Relaxed structures: Fd-3m C(100) on Fd-3m ZnAl2S4(100)

8 cells of C(100) on 1 of ZnAl2S4(100), with [010] along [011]; the film is strained by −0.8% and −0.8% in the plane and +0.3% along its normal. The learned potential PET-MAD placed the film on the substrate, for up to three pairs of terminations. DFT then relaxed up to 6 Å on each side of the interface, with the rest of the substrate held and the rest of the film rigid, and the same atoms of each slab alone.

The strained slab of Fd-3m C(100) alone (C128H16), relaxed in r2SCAN+rVV10:
144
Lattice="7.0583 0 0 0 7.0583 0 0 0 28" pbc="T T F"
C 4.665 0.648 6.901
C 0.341 1.438 6.902
C 6.428 2.41 6.902
C 2.107 3.204 6.902
C 1.134 4.175 6.902
C 3.872 4.971 6.903
C 2.899 5.942 6.903
C 5.636 6.733 6.9
C 3.449 0.101 7.586
C 6.851 0.222 7.587
C 5.211 1.864 7.587
C 1.556 1.988 7.586
C 6.977 3.626 7.587
C 3.322 3.756 7.587
C 1.683 5.391 7.586
C 5.089 5.518 7.587
C 2.503 1.046 8.391
C 4.266 2.809 8.392
C 6.031 4.57 8.393
C 0.739 6.336 8.392
C 6.032 1.044 8.646
C 0.739 2.807 8.649
C 2.502 4.574 8.648
C 4.266 6.336 8.646
C 1.621 0.163 9.338
C 3.386 1.925 9.341
C 5.149 3.689 9.341
C 6.913 5.455 9.339
C 5.149 0.161 9.481
C 6.913 1.925 9.484
C 1.62 3.691 9.484
C 3.384 5.455 9.485
C 0.748 1.033 10.308
C 4.258 1.052 10.308
C 2.513 2.797 10.307
C 6.022 2.818 10.309
C 0.727 4.583 10.308
C 4.277 4.562 10.308
C 2.491 6.348 10.308
C 6.041 6.327 10.307
C 3.385 0.161 11.199
C 6.914 0.161 11.199
C 1.62 1.925 11.199
C 5.149 1.925 11.199
C 3.385 3.69 11.199
C 6.914 3.69 11.199
C 1.62 5.455 11.199
C 5.149 5.455 11.199
C 2.502 1.043 12.091
C 6.032 1.043 12.091
C 0.738 2.808 12.091
C 4.267 2.808 12.091
C 2.502 4.572 12.091
C 6.032 4.572 12.091
C 0.738 6.337 12.091
C 4.267 6.337 12.091
C 1.62 0.161 12.983
C 5.149 0.161 12.983
C 3.385 1.925 12.983
C 6.914 1.925 12.983
C 1.62 3.69 12.983
C 5.149 3.69 12.983
C 3.385 5.455 12.983
C 6.914 5.455 12.983
C 0.738 1.043 13.875
C 4.267 1.043 13.875
C 2.502 2.808 13.875
C 6.032 2.808 13.875
C 0.738 4.572 13.875
C 4.267 4.572 13.875
C 2.502 6.337 13.875
C 6.032 6.337 13.875
C 3.385 0.161 14.767
C 6.914 0.161 14.767
C 1.62 1.925 14.767
C 5.149 1.925 14.767
C 3.385 3.69 14.767
C 6.914 3.69 14.767
C 1.62 5.455 14.767
C 5.149 5.455 14.767
C 2.502 1.043 15.659
C 6.032 1.043 15.659
C 0.738 2.808 15.659
C 4.267 2.808 15.659
C 2.502 4.572 15.659
C 6.032 4.572 15.659
C 0.738 6.337 15.659
C 4.267 6.337 15.659
C 1.62 0.161 16.547
C 5.149 0.161 16.547
C 3.385 1.925 16.547
C 6.914 1.925 16.547
C 1.62 3.69 16.547
C 5.149 3.69 16.547
C 3.385 5.455 16.547
C 6.914 5.455 16.547
C 0.738 1.043 17.437
C 4.267 1.043 17.437
C 2.502 2.808 17.437
C 6.032 2.808 17.437
C 0.738 4.572 17.437
C 4.267 4.572 17.437
C 2.502 6.337 17.437
C 6.032 6.337 17.437
C 3.383 0.162 18.322
C 6.912 0.162 18.322
C 1.619 1.927 18.322
C 5.148 1.927 18.322
C 3.383 3.691 18.322
C 6.912 3.691 18.322
C 1.619 5.456 18.322
C 5.148 5.456 18.322
C 2.499 1.046 19.223
C 6.029 1.046 19.223
C 0.735 2.811 19.223
C 4.264 2.811 19.223
C 2.499 4.576 19.223
C 6.029 4.576 19.223
C 0.735 6.34 19.223
C 4.264 6.34 19.223
C 1.724 0.056 20.059
C 5.254 0.056 20.059
C 3.489 1.821 20.059
C 7.018 1.821 20.059
C 1.724 3.586 20.059
C 5.254 3.586 20.059
C 3.489 5.35 20.059
C 7.018 5.35 20.059
H 0.671 1.109 20.309
H 4.2 1.109 20.309
H 2.436 2.873 20.309
H 5.965 2.873 20.309
H 0.671 4.638 20.309
H 4.2 4.638 20.309
H 2.436 6.402 20.309
H 5.965 6.402 20.309
H 1.455 0.332 21.08
H 4.984 0.332 21.08
H 3.219 2.096 21.08
H 6.749 2.096 21.08
H 1.455 3.861 21.08
H 4.984 3.861 21.08
H 3.219 5.626 21.08
H 6.749 5.626 21.08
